Relaxed structures from a DFT study of SiHCl3 adsorbed on Si(100)-(2×1), with one OH and one H on each dimer, and every OH on the same side of the row

They can include metastable forms and reference structures, such as a clean host or a free molecule. Learned potentials proposed many of the starting structures, and made any amorphous part.

A slab (Cl3H25O4Si57), relaxed in r2SCAN+rVV10 with the first 32 atoms held:
89
Lattice="10.8715 0 0 0 10.8715 0 0 0 32" pbc="T T F"
H 0.806 0.806 5.006
H 6.239 0.804 5
H 1.912 1.912 5.006
H 7.35 1.914 5
H 3.524 3.524 5.006
H 8.957 3.522 5
H 4.63 4.63 5.006
H 10.068 4.632 5
H 0.804 6.239 5
H 6.242 6.242 5.006
H 7.348 7.348 5.006
H 1.914 7.35 5
H 3.522 8.957 5
H 8.959 8.959 5.006
H 4.632 10.068 5
H 10.066 10.066 5.006
Si 0 0 5.928
Si 5.436 0 5.928
Si 2.718 2.718 5.928
Si 8.154 2.718 5.928
Si 0 5.436 5.928
Si 5.436 5.436 5.928
Si 2.718 8.154 5.928
Si 8.154 8.154 5.928
Si 4.077 1.359 7.287
Si 9.513 1.359 7.287
Si 1.359 4.077 7.287
Si 6.795 4.077 7.287
Si 4.077 6.795 7.287
Si 9.513 6.795 7.287
Si 1.359 9.513 7.287
Si 6.795 9.513 7.287
Si 8.131 0.021 8.644
Si 5.453 2.694 8.644
Si 10.851 2.742 8.644
Si 8.181 5.417 8.642
Si 2.694 5.457 8.645
Si 0.02 8.128 8.644
Si 5.414 8.177 8.643
Si 2.741 10.855 8.644
Si 1.364 1.367 9.925
Si 4.066 4.069 9.925
Si 6.801 6.8 9.918
Si 9.507 9.505 9.922
Si 6.791 1.356 10.078
Si 9.521 4.084 10.079
Si 1.356 6.79 10.082
Si 4.078 9.516 10.077
Si 5.458 5.414 11.217
Si 0.02 10.85 11.222
Si 2.712 2.72 11.271
Si 8.153 8.15 11.259
Si 8.161 2.717 11.458
Si 0.01 5.431 11.497
Si 2.721 8.152 11.467
Si 5.437 10.866 11.484
Si 9.59 1.275 12.674
Si 4.011 1.422 12.737
Si 6.738 4.136 12.716
Si 4.161 6.708 12.675
Si 9.448 6.862 12.739
Si 1.299 9.575 12.728
Si 1.423 4.006 12.784
Si 6.856 9.44 12.753
Si 2.217 0.496 13.948
Si 4.952 3.213 13.937
Si 3.26 4.941 13.943
Si 7.653 5.928 13.937
Si 5.919 7.619 13.941
Si 10.36 8.676 13.931
Si 8.656 10.392 13.94
Si 0.47 2.176 13.955
H 5.322 2.859 15.34
H 8.005 5.545 15.337
H 10.716 8.347 15.344
H 2.576 0.122 15.35
O 10.699 2.447 15.466
O 2.87 5.419 15.491
O 5.314 7.923 15.466
O 8.198 10.841 15.473
H 0.205 5.785 15.68
H 8.753 0.642 15.883
H 3.44 6.105 15.861
H 0.385 2.858 16.139
H 5.865 8.447 16.055
Si 0.368 5.987 17.12
Cl 1.675 7.477 17.575
Cl 9.434 6.479 17.924
Cl 0.995 4.251 18.007

A slab (Cl3H25O4Si57), relaxed in r2SCAN+rVV10 with the first 32 atoms held:
89
Lattice="10.8715 0 0 0 10.8715 0 0 0 32" pbc="T T F"
H 0.806 0.806 5.006
H 6.239 0.804 5
H 1.912 1.912 5.006
H 7.35 1.914 5
H 3.524 3.524 5.006
H 8.957 3.522 5
H 4.63 4.63 5.006
H 10.068 4.632 5
H 0.804 6.239 5
H 6.242 6.242 5.006
H 7.348 7.348 5.006
H 1.914 7.35 5
H 3.522 8.957 5
H 8.959 8.959 5.006
H 4.632 10.068 5
H 10.066 10.066 5.006
Si 0 0 5.928
Si 5.436 0 5.928
Si 2.718 2.718 5.928
Si 8.154 2.718 5.928
Si 0 5.436 5.928
Si 5.436 5.436 5.928
Si 2.718 8.154 5.928
Si 8.154 8.154 5.928
Si 4.077 1.359 7.287
Si 9.513 1.359 7.287
Si 1.359 4.077 7.287
Si 6.795 4.077 7.287
Si 4.077 6.795 7.287
Si 9.513 6.795 7.287
Si 1.359 9.513 7.287
Si 6.795 9.513 7.287
Si 8.131 0.021 8.644
Si 5.453 2.693 8.644
Si 10.851 2.742 8.644
Si 8.181 5.417 8.642
Si 2.695 5.457 8.645
Si 0.02 8.127 8.644
Si 5.415 8.177 8.643
Si 2.742 10.855 8.644
Si 1.364 1.367 9.925
Si 4.067 4.069 9.925
Si 6.803 6.8 9.918
Si 9.507 9.504 9.921
Si 6.791 1.356 10.078
Si 9.521 4.083 10.08
Si 1.356 6.79 10.082
Si 4.079 9.517 10.077
Si 5.46 5.414 11.217
Si 0.02 10.848 11.222
Si 2.713 2.719 11.271
Si 8.153 8.15 11.259
Si 8.161 2.716 11.459
Si 0.009 5.431 11.497
Si 2.722 8.152 11.466
Si 5.438 10.866 11.485
Si 9.591 1.274 12.674
Si 4.012 1.422 12.737
Si 6.739 4.136 12.718
Si 4.162 6.708 12.672
Si 9.448 6.862 12.739
Si 1.299 9.574 12.728
Si 1.423 4.005 12.784
Si 6.857 9.44 12.755
Si 2.218 0.495 13.947
Si 4.951 3.214 13.937
Si 3.26 4.942 13.939
Si 7.652 5.929 13.939
Si 5.917 7.619 13.941
Si 10.362 8.673 13.935
Si 8.659 10.392 13.942
Si 0.471 2.173 13.954
H 5.319 2.862 15.342
H 8.004 5.552 15.342
H 10.719 8.338 15.346
H 2.574 0.123 15.351
O 10.703 2.44 15.468
O 2.87 5.428 15.485
O 5.311 7.922 15.466
O 8.204 10.845 15.474
H 0.208 5.736 15.724
H 8.762 0.644 15.884
H 3.445 6.11 15.855
H 0.398 2.829 16.146
H 5.861 8.447 16.055
Si 0.403 5.906 17.164
Cl 1.681 7.417 17.629
Cl 1.095 4.165 17.992
Cl 9.477 6.329 18.021

A slab (Cl3H25O4Si57), relaxed in r2SCAN+rVV10 with the first 32 atoms held:
89
Lattice="10.8715 0 0 0 10.8715 0 0 0 32" pbc="T T F"
H 0.806 0.806 5.006
H 6.239 0.804 5
H 1.912 1.912 5.006
H 7.35 1.914 5
H 3.524 3.524 5.006
H 8.957 3.522 5
H 4.63 4.63 5.006
H 10.068 4.632 5
H 0.804 6.239 5
H 6.242 6.242 5.006
H 7.348 7.348 5.006
H 1.914 7.35 5
H 3.522 8.957 5
H 8.959 8.959 5.006
H 4.632 10.068 5
H 10.066 10.066 5.006
Si 0 0 5.928
Si 5.436 0 5.928
Si 2.718 2.718 5.928
Si 8.154 2.718 5.928
Si 0 5.436 5.928
Si 5.436 5.436 5.928
Si 2.718 8.154 5.928
Si 8.154 8.154 5.928
Si 4.077 1.359 7.287
Si 9.513 1.359 7.287
Si 1.359 4.077 7.287
Si 6.795 4.077 7.287
Si 4.077 6.795 7.287
Si 9.513 6.795 7.287
Si 1.359 9.513 7.287
Si 6.795 9.513 7.287
Si 8.132 0.026 8.643
Si 5.459 2.701 8.644
Si 10.847 2.74 8.642
Si 8.171 5.412 8.645
Si 2.698 5.46 8.645
Si 0.026 8.135 8.643
Si 5.412 8.174 8.643
Si 2.737 10.846 8.644
Si 1.349 1.353 9.919
Si 4.082 4.084 9.927
Si 6.785 6.787 9.925
Si 9.517 9.52 9.918
Si 6.798 1.365 10.079
Si 9.511 4.075 10.079
Si 1.366 6.8 10.08
Si 4.072 9.505 10.079
Si 2.73 2.7 11.22
Si 8.171 8.138 11.217
Si 5.435 5.435 11.271
Si -0.001 10.869 11.258
Si 8.16 2.716 11.487
Si 0.005 5.436 11.464
Si 2.725 8.147 11.496
Si 5.439 10.866 11.459
Si 4.01 1.414 12.71
Si 1.433 3.991 12.685
Si 6.741 4.147 12.745
Si 9.453 6.865 12.714
Si 6.871 9.426 12.679
Si 1.292 9.581 12.738
Si 9.577 1.287 12.754
Si 4.141 6.72 12.777
Si 2.22 0.508 13.941
Si 0.511 2.226 13.947
Si 4.934 3.204 13.918
Si 7.668 5.953 13.94
Si 10.365 8.656 13.941
Si 8.627 10.346 13.942
Si 3.197 4.888 13.952
Si 5.954 7.668 13.954
H 2.598 0.151 15.342
H 5.272 2.793 15.314
H 8.082 5.612 15.331
H 10.72 8.279 15.343
O 0.049 2.679 15.481
O 2.601 5.152 15.487
O 5.511 8.143 15.486
O 8.018 10.664 15.463
H 0.596 3.362 15.883
H 6.067 8.828 15.874
H 8.49 0.439 15.997
H 3.232 5.487 16.134
Cl 8.016 3.028 16.976
Cl 5.646 5.335 17.277
H 5.276 2.507 17.746
Si 6.306 3.526 17.957
Cl 6.698 3.687 19.943

A slab (Cl3H25O4Si57), relaxed in r2SCAN+rVV10 with the first 32 atoms held:
89
Lattice="10.8715 0 0 0 10.8715 0 0 0 32" pbc="T T F"
H 0.806 0.806 5.006
H 6.239 0.804 5
H 1.912 1.912 5.006
H 7.35 1.914 5
H 3.524 3.524 5.006
H 8.957 3.522 5
H 4.63 4.63 5.006
H 10.068 4.632 5
H 0.804 6.239 5
H 6.242 6.242 5.006
H 7.348 7.348 5.006
H 1.914 7.35 5
H 3.522 8.957 5
H 8.959 8.959 5.006
H 4.632 10.068 5
H 10.066 10.066 5.006
Si 0 0 5.928
Si 5.436 0 5.928
Si 2.718 2.718 5.928
Si 8.154 2.718 5.928
Si 0 5.436 5.928
Si 5.436 5.436 5.928
Si 2.718 8.154 5.928
Si 8.154 8.154 5.928
Si 4.077 1.359 7.287
Si 9.513 1.359 7.287
Si 1.359 4.077 7.287
Si 6.795 4.077 7.287
Si 4.077 6.795 7.287
Si 9.513 6.795 7.287
Si 1.359 9.513 7.287
Si 6.795 9.513 7.287
Si 8.133 0.023 8.644
Si 5.459 2.7 8.644
Si 10.85 2.741 8.642
Si 8.173 5.414 8.644
Si 2.696 5.459 8.646
Si 0.024 8.134 8.645
Si 5.412 8.175 8.642
Si 2.738 10.846 8.643
Si 1.355 1.355 9.919
Si 4.079 4.082 9.926
Si 6.786 6.791 9.923
Si 9.516 9.515 9.925
Si 6.798 1.364 10.078
Si 9.517 4.08 10.075
Si 1.363 6.799 10.083
Si 4.071 9.504 10.078
Si 2.73 2.7 11.23
Si 8.166 8.136 11.23
Si 5.435 5.436 11.26
Si 0.006 10.869 11.252
Si 8.166 2.721 11.474
Si 0.007 5.436 11.475
Si 2.724 8.145 11.495
Si 5.437 10.863 11.458
Si 9.585 1.295 12.738
Si 4.013 1.408 12.715
Si 1.435 3.991 12.704
Si 6.746 4.15 12.725
Si 9.447 6.858 12.73
Si 6.862 9.429 12.69
Si 1.297 9.583 12.738
Si 4.141 6.714 12.77
Si 2.223 0.506 13.949
Si 4.967 3.188 13.914
Si 3.235 4.861 13.944
Si 10.347 8.678 13.919
Si 8.623 10.368 13.926
Si 0.508 2.222 13.957
Si 7.654 5.945 13.952
Si 5.941 7.664 13.957
H 2.606 0.142 15.346
H 5.311 2.833 15.326
H 10.652 8.346 15.339
H 8.025 5.573 15.351
O 0.017 2.652 15.486
O 2.716 5.083 15.517
O 5.456 8.116 15.48
O 8.061 10.701 15.459
H 2.224 7.784 15.724
H 0.559 3.316 15.926
H 6.024 8.751 15.93
H 8.628 0.369 16.017
H 3.406 5.211 16.178
Si 1.873 7.606 17.134
Cl 0.297 6.344 17.387
Cl 1.39 9.414 17.935
Cl 3.476 6.859 18.157

A slab (Cl3H25O4Si57), relaxed in r2SCAN+rVV10 with the first 32 atoms held:
89
Lattice="10.8715 0 0 0 10.8715 0 0 0 32" pbc="T T F"
H 0.806 0.806 5.006
H 6.239 0.804 5
H 1.912 1.912 5.006
H 7.35 1.914 5
H 3.524 3.524 5.006
H 8.957 3.522 5
H 4.63 4.63 5.006
H 10.068 4.632 5
H 0.804 6.239 5
H 6.242 6.242 5.006
H 7.348 7.348 5.006
H 1.914 7.35 5
H 3.522 8.957 5
H 8.959 8.959 5.006
H 4.632 10.068 5
H 10.066 10.066 5.006
Si 0 0 5.928
Si 5.436 0 5.928
Si 2.718 2.718 5.928
Si 8.154 2.718 5.928
Si 0 5.436 5.928
Si 5.436 5.436 5.928
Si 2.718 8.154 5.928
Si 8.154 8.154 5.928
Si 4.077 1.359 7.287
Si 9.513 1.359 7.287
Si 1.359 4.077 7.287
Si 6.795 4.077 7.287
Si 4.077 6.795 7.287
Si 9.513 6.795 7.287
Si 1.359 9.513 7.287
Si 6.795 9.513 7.287
Si 8.131 0.022 8.646
Si 5.461 2.692 8.642
Si 10.849 2.741 8.643
Si 8.174 5.416 8.644
Si 2.695 5.459 8.643
Si 0.017 8.138 8.646
Si 5.414 8.176 8.645
Si 2.743 10.847 8.643
Si 1.36 1.357 9.916
Si 4.082 4.075 9.914
Si 6.793 6.796 9.926
Si 9.506 9.515 9.933
Si 6.794 1.354 10.084
Si 9.51 4.077 10.078
Si 1.358 6.802 10.074
Si 4.08 9.513 10.082
Si 0.007 0.002 11.245
Si 2.734 2.703 11.227
Si 5.443 5.423 11.238
Si 8.152 8.149 11.257
Si 8.154 2.714 11.478
Si 0 5.441 11.466
Si 2.726 8.149 11.476
Si 5.444 10.862 11.49
Si 9.592 1.299 12.733
Si 4.018 1.428 12.731
Si 1.439 4.007 12.684
Si 6.729 4.139 12.728
Si 4.157 6.718 12.718
Si 9.443 6.854 12.733
Si 1.293 9.575 12.725
Si 6.854 9.425 12.759
Si 2.189 0.528 13.911
Si 0.497 2.259 13.95
Si 4.933 3.226 13.941
Si 3.209 4.927 13.93
Si 10.38 8.643 13.945
Si 8.682 10.354 13.923
Si 7.658 5.919 13.953
Si 5.939 7.614 13.987
H 2.501 0.172 15.34
H 5.291 2.857 15.342
H 8.033 5.54 15.347
H 10.736 8.299 15.353
O 0.063 2.719 15.477
O 2.64 5.282 15.454
O 5.497 7.901 15.548
H 5.292 8.818 15.803
Cl 8.224 0.032 15.882
H 0.604 3.407 15.88
H 3.216 5.816 16.012
H 4.06 10.816 15.987
O 4.872 10.461 16.381
Si 5.209 10.792 17.945
Cl 5.756 1.862 18.197
H 6.298 9.9 18.344
Cl 3.552 10.447 19.082

A slab (Cl3H25O4Si57), relaxed in r2SCAN+rVV10 with the first 32 atoms held:
89
Lattice="10.8715 0 0 0 10.8715 0 0 0 32" pbc="T T F"
H 0.806 0.806 5.006
H 6.239 0.804 5
H 1.912 1.912 5.006
H 7.35 1.914 5
H 3.524 3.524 5.006
H 8.957 3.522 5
H 4.63 4.63 5.006
H 10.068 4.632 5
H 0.804 6.239 5
H 6.242 6.242 5.006
H 7.348 7.348 5.006
H 1.914 7.35 5
H 3.522 8.957 5
H 8.959 8.959 5.006
H 4.632 10.068 5
H 10.066 10.066 5.006
Si 0 0 5.928
Si 5.436 0 5.928
Si 2.718 2.718 5.928
Si 8.154 2.718 5.928
Si 0 5.436 5.928
Si 5.436 5.436 5.928
Si 2.718 8.154 5.928
Si 8.154 8.154 5.928
Si 4.077 1.359 7.287
Si 9.513 1.359 7.287
Si 1.359 4.077 7.287
Si 6.795 4.077 7.287
Si 4.077 6.795 7.287
Si 9.513 6.795 7.287
Si 1.359 9.513 7.287
Si 6.795 9.513 7.287
Si 8.131 0.024 8.643
Si 5.458 2.7 8.645
Si 10.849 2.74 8.645
Si 8.174 5.411 8.643
Si 2.696 5.459 8.643
Si 0.026 8.133 8.643
Si 5.412 8.176 8.645
Si 2.738 10.847 8.644
Si 1.353 1.352 9.922
Si 4.075 4.081 9.926
Si 6.79 6.79 9.921
Si 9.518 9.517 9.916
Si 6.796 1.362 10.078
Si 9.511 4.076 10.081
Si 1.366 6.798 10.08
Si 4.074 9.511 10.083
Si 2.73 2.697 11.232
Si 8.176 8.136 11.221
Si 5.436 5.435 11.255
Si 0.002 10.864 11.253
Si 5.436 0.002 11.471
Si 8.156 2.713 11.483
Si 0.007 5.436 11.469
Si 2.72 8.154 11.492
Si 9.579 1.283 12.742
Si 4.011 1.423 12.736
Si 1.427 3.987 12.696
Si 6.728 4.144 12.73
Si 9.458 6.864 12.722
Si 6.88 9.432 12.681
Si 1.29 9.583 12.741
Si 4.153 6.734 12.757
Si 3.221 4.899 13.91
Si 7.674 5.929 13.931
Si 5.978 7.657 13.937
Si 8.638 10.347 13.946
Si 2.215 0.506 13.952
Si 0.497 2.218 13.958
Si 4.945 3.211 13.956
Si 10.371 8.653 13.953
H 8.066 5.545 15.313
H 2.586 0.14 15.351
H 5.288 2.863 15.364
H 10.739 8.28 15.351
O 10.845 2.624 15.479
O 5.565 8.131 15.496
O 8.017 10.68 15.454
Cl 2.569 5.36 15.846
H 6.133 8.823 15.86
H 8.552 0.345 16.048
H 0.501 3.268 15.964
H 5.598 6.807 16.672
O 5.785 6.062 17.279
Cl 8.284 7.712 17.621
Cl 8.171 4.394 17.996
Si 7.103 6.125 18.196
H 6.802 6.284 19.623

A slab (Cl3H25O4Si57), relaxed in r2SCAN+rVV10 with the first 32 atoms held:
89
Lattice="10.8715 0 0 0 10.8715 0 0 0 32" pbc="T T F"
H 0.806 0.806 5.006
H 6.239 0.804 5
H 1.912 1.912 5.006
H 7.35 1.914 5
H 3.524 3.524 5.006
H 8.957 3.522 5
H 4.63 4.63 5.006
H 10.068 4.632 5
H 0.804 6.239 5
H 6.242 6.242 5.006
H 7.348 7.348 5.006
H 1.914 7.35 5
H 3.522 8.957 5
H 8.959 8.959 5.006
H 4.632 10.068 5
H 10.066 10.066 5.006
Si 0 0 5.928
Si 5.436 0 5.928
Si 2.718 2.718 5.928
Si 8.154 2.718 5.928
Si 0 5.436 5.928
Si 5.436 5.436 5.928
Si 2.718 8.154 5.928
Si 8.154 8.154 5.928
Si 4.077 1.359 7.287
Si 9.513 1.359 7.287
Si 1.359 4.077 7.287
Si 6.795 4.077 7.287
Si 4.077 6.795 7.287
Si 9.513 6.795 7.287
Si 1.359 9.513 7.287
Si 6.795 9.513 7.287
Si 8.126 0.025 8.644
Si 5.459 2.697 8.644
Si 10.85 2.739 8.641
Si 8.173 5.414 8.646
Si 2.697 5.456 8.644
Si 0.02 8.137 8.644
Si 5.415 8.177 8.643
Si 2.743 10.847 8.643
Si 1.363 1.359 9.916
Si 4.079 4.075 9.924
Si 6.79 6.796 9.927
Si 9.506 9.518 9.922
Si 6.789 1.357 10.086
Si 9.508 4.07 10.075
Si 1.362 6.799 10.073
Si 4.088 9.517 10.082
Si 0 0.005 11.235
Si 2.744 2.69 11.238
Si 5.437 5.432 11.25
Si 8.159 8.148 11.245
Si 5.439 0.001 11.5
Si 8.15 2.711 11.483
Si 0.005 5.428 11.456
Si 2.729 8.155 11.469
Si 9.592 1.299 12.738
Si 1.435 3.992 12.68
Si 6.719 4.136 12.733
Si 4.139 6.723 12.738
Si 9.452 6.845 12.714
Si 6.873 9.439 12.744
Si 1.3 9.589 12.699
Si 4.003 1.412 12.766
Si 2.181 0.503 13.948
Si 4.922 3.226 13.949
Si 3.191 4.917 13.938
Si 7.667 5.92 13.941
Si 5.956 7.623 13.941
Si 10.412 8.621 13.911
Si 8.721 10.324 13.916
Si 0.503 2.241 13.954
H 2.458 0.093 15.348
H 10.762 8.279 15.32
H 5.296 2.906 15.359
H 8.024 5.572 15.351
O 0.042 2.721 15.468
O 2.593 5.25 15.456
O 5.453 8.039 15.5
H 5.09 9.798 15.63
O 5.072 10.772 15.719
H 0.636 3.337 15.91
Cl 8.376 10.75 15.931
H 3.154 5.758 16.049
H 6.129 8.017 16.188
Si 5.226 0.516 17.203
H 6.251 1.557 17.278
Cl 3.469 1.372 17.813
Cl 5.696 9.877 18.513
